Relaxed structures: Fm-3m Pt(100) on Fm-3m BaO(100)

10 cells of Pt(100) on 5 of BaO(100), with [021] along [01-3]; the film is strained by −0.9% and −0.9% in the plane and +1.5% along its normal. The learned potential PET-MAD placed the film on the substrate, for up to three pairs of terminations. DFT then relaxed up to 6 Å on each side of the interface, with the rest of the substrate held and the rest of the film rigid, and the same atoms of each slab alone.

The interface (Ba35O35Pt60), relaxed in r2SCAN+rVV10:
130
Lattice="3.9007 7.8013 0 -7.8013 3.9007 0 0 0 43.2" pbc="T T F"
Ba -3.901 3.9 7.023
Ba 0 3.9 7.023
Ba -3.901 7.8 7.023
Ba -0.001 7.8 7.023
Ba 3.9 7.8 7.023
O -1.955 1.942 7.161
O -5.856 5.843 7.161
O -1.955 5.843 7.161
O 1.946 5.843 7.161
O -1.955 9.743 7.161
O -0.007 0.004 9.695
O -3.908 3.905 9.695
O -0.007 3.905 9.695
O -3.908 7.806 9.695
O -0.007 7.806 9.695
Ba -1.947 1.954 9.753
Ba -5.848 5.855 9.753
Ba -1.947 5.855 9.753
Ba 1.953 5.855 9.753
Ba -1.947 9.755 9.753
Ba 0 0 12.533
O -1.95 1.95 12.533
Ba -3.901 3.901 12.533
Ba 0 3.901 12.533
O -5.851 5.851 12.533
O -1.95 5.851 12.533
O 1.95 5.851 12.533
Ba -3.901 7.801 12.533
Ba 0 7.801 12.533
O -1.95 9.752 12.533
O 0 0 15.291
Ba -1.95 1.95 15.291
O -3.901 3.901 15.291
O 0 3.901 15.291
Ba -5.851 5.851 15.291
Ba -1.95 5.851 15.291
Ba 1.95 5.851 15.291
O -3.901 7.801 15.291
O 0 7.801 15.291
Ba -1.95 9.752 15.291
Ba 0 0 18.049
O -1.95 1.95 18.049
Ba -3.901 3.901 18.049
Ba 0 3.901 18.049
O -5.851 5.851 18.049
O -1.95 5.851 18.049
O 1.95 5.851 18.049
Ba -3.901 7.801 18.049
Ba 0 7.801 18.049
O -1.95 9.752 18.049
Ba -5.849 5.851 20.735
O 0.002 7.802 20.733
Ba -1.926 1.943 20.817
O -3.833 3.869 20.812
O -0.064 3.934 20.812
Ba 1.944 5.829 20.818
Ba -1.971 5.86 20.817
O -3.866 7.868 20.812
Ba -1.94 9.774 20.817
O -3.931 11.637 20.812
O -5.847 5.853 23.176
Ba 0.003 7.804 23.427
O -1.917 1.813 23.632
Ba -0.018 3.768 23.625
Ba -7.664 3.879 23.625
Ba -3.874 4.036 23.625
O 1.816 5.824 23.631
O -1.975 5.99 23.63
Ba -4.031 7.824 23.626
O -1.808 9.782 23.631
Pt -2.146 1.397 25.689
Pt 1.404 6.06 25.688
Pt -1.738 6.397 25.687
Pt -1.397 9.555 25.688
Pt 0.79 3.488 26.544
Pt -1.944 3.899 26.472
Pt -4.677 4.32 26.545
Pt -7.378 4.686 26.544
Pt -4.309 7.021 26.545
Pt -3.896 9.754 26.472
Pt 0.001 7.805 27.25
Pt -3.547 2.476 28.165
Pt -0.342 5.33 28.162
Pt 2.477 7.457 28.161
Pt -2.47 8.153 28.166
Pt -0.863 2.309 28.332
Pt 2.312 4.773 28.331
Pt -3.024 5.497 28.331
Pt -2.301 10.835 28.332
Pt -5.845 5.854 28.464
Pt -1.944 3.903 30.223
Pt 1.157 6.298 30.224
Pt -1.5 6.652 30.224
Pt 1.512 8.954 30.224
Pt -1.145 9.31 30.224
Pt -3.895 9.755 30.223
Pt 0.343 0.755 30.257
Pt 0.759 3.566 30.257
Pt -4.647 4.241 30.257
Pt -4.232 7.051 30.257
Pt -0.774 2.342 32.222
Pt -3.504 2.733 32.222
Pt -6.235 3.123 32.222
Pt -0.384 5.073 32.222
Pt -3.114 5.463 32.222
Pt -5.845 5.853 32.222
Pt 2.737 7.413 32.222
Pt 0.006 7.803 32.222
Pt -2.724 8.193 32.222
Pt -5.455 8.584 32.222
Pt -2.334 1.172 34.21
Pt 0.787 3.512 34.21
Pt -1.944 3.902 34.21
Pt -4.674 4.293 34.21
Pt -7.405 4.683 34.21
Pt 1.177 6.243 34.21
Pt -1.554 6.633 34.21
Pt -4.284 7.023 34.21
Pt -1.164 9.363 34.21
Pt -3.894 9.754 34.21
Pt -0.773 2.344 36.148
Pt -3.503 2.734 36.148
Pt -6.233 3.124 36.148
Pt -0.382 5.075 36.148
Pt -3.113 5.465 36.148
Pt -5.843 5.855 36.148
Pt 2.738 7.415 36.148
Pt 0.008 7.805 36.148
Pt -2.723 8.195 36.148
Pt -5.453 8.585 36.148

The strained slab of Fm-3m Pt(100) alone (Pt60), relaxed in r2SCAN+rVV10:
60
Lattice="3.9007 7.8013 0 -7.8013 3.9007 0 0 0 23.04" pbc="T T F"
Pt -2.331 1.173 6.626
Pt 0.79 3.513 6.626
Pt -1.941 3.904 6.626
Pt -4.671 4.293 6.626
Pt -7.402 4.683 6.626
Pt 1.18 6.244 6.626
Pt -1.551 6.634 6.626
Pt -4.281 7.024 6.626
Pt -1.161 9.364 6.626
Pt -3.891 9.754 6.626
Pt -0.771 2.342 8.565
Pt -3.502 2.732 8.565
Pt -6.232 3.122 8.565
Pt -0.381 5.073 8.565
Pt -3.112 5.463 8.565
Pt -5.842 5.853 8.565
Pt 2.739 7.413 8.565
Pt 0.009 7.803 8.565
Pt -2.722 8.193 8.565
Pt -5.452 8.583 8.565
Pt -2.333 1.171 10.538
Pt 0.788 3.511 10.538
Pt -1.942 3.901 10.538
Pt -4.673 4.291 10.538
Pt -7.404 4.681 10.538
Pt 1.178 6.242 10.538
Pt -1.552 6.631 10.538
Pt -4.283 7.022 10.538
Pt -1.162 9.362 10.538
Pt -3.893 9.752 10.538
Pt -0.772 2.34 12.51
Pt -3.503 2.73 12.51
Pt -6.233 3.12 12.51
Pt -0.382 5.071 12.51
Pt -3.113 5.461 12.51
Pt -5.843 5.851 12.51
Pt 2.738 7.411 12.51
Pt 0.008 7.801 12.51
Pt -2.723 8.191 12.51
Pt -5.453 8.581 12.51
Pt -2.333 1.17 14.498
Pt 0.788 3.51 14.498
Pt -1.943 3.9 14.498
Pt -4.673 4.29 14.498
Pt -7.404 4.68 14.498
Pt 1.178 6.241 14.498
Pt -1.553 6.631 14.498
Pt -4.283 7.021 14.498
Pt -1.162 9.361 14.498
Pt -3.893 9.751 14.498
Pt -0.771 2.342 16.437
Pt -3.502 2.732 16.437
Pt -6.232 3.122 16.437
Pt -0.381 5.072 16.437
Pt -3.112 5.462 16.437
Pt -5.842 5.852 16.437
Pt 2.739 7.413 16.437
Pt 0.009 7.803 16.437
Pt -2.722 8.193 16.437
Pt -5.452 8.583 16.437
